Computed properties of La4AgSe7 (C2/m)

La4AgSe7 was derived from La4AgO7 (C2/m; itself a constructed crystal) by replacing O by Se.

How was it computed?
VASP relaxed the cell in r2SCAN, with PBE PAW potentials (Se, Ag, La), a 520 eV cutoff, Gaussian smearing of 0.1 eV. A copy was also relaxed with PBEsol (VASP) and the machine-learned potential SevenNet-0.

Computing times, on virtual CPUs of a shared Intel Xeon server
Method | k-points | One run
r2SCAN (VASP) | 7×7×7 | 5.6 min on 16 CPUs
PBEsol (VASP) | 7×7×7 | 4 min on 16 CPUs
TM (VASP) | 7×7×7 | 6.8 min on 12 CPUs
HSE06 (VASP) | 6×6×6 | 2 h on 16 CPUs
SevenNet-0 | n/a | under 1 s on 1 CPU
One run is the wall time to compute the 12-atom cell from scratch, at fixed geometry with those k-points, plus any analysis of its bands, orbitals and charges, which differs between methods. HSE06 (VASP) takes its exact exchange from every second k-point along each axis.

A machine-learned potential finds that this structure, once disturbed, distorts and gains at least 24 meV per atom. The density of states is a broadened average over interpolated bands, and can be 20% or more from the value at the Fermi level itself.

Where are the atoms?
{"space_group": "C2/m (No. 12)", "abc_angstrom": [15.808, 5.116, 11.005], "angles": [90, 129.68, 90], "sites": [["Se", "2b", 0, 0.5, 0], ["Se", "4i", 0.0745, 0, 0.2835], ["Se", "4i", 0.7876, 0, 0.1386], ["Se", "4i", 0.36, 0, 0.4451], ["Ag", "2a", 0, 0, 0], ["La", "4i", 0.2759, 0, 0.6674], ["La", "4i", 0.412, 0, 0.2184]]}

What does the calculation predict?
Formation energy (eV/atom): r2SCAN gives −1.890, PBEsol gives −1.619, SevenNet-0 gives −1.675
Volume per atom (Å³): r2SCAN gives 28.54, PBEsol gives 27.30, SevenNet-0 gives 28.47
Bulk modulus (GPa): SevenNet-0 gives 51
Density of states within 0.4 eV of E_F (states/eV per atom): r2SCAN gives 0.07, PBEsol gives 0.08

It has no band gap in r2SCAN, and the states at the Fermi level are mainly Se p and Ag d. It has none in HSE06 either.

What is known of its stability?
At 0 K, SevenNet-0 finds no imaginary vibration in a supercell of 24 atoms.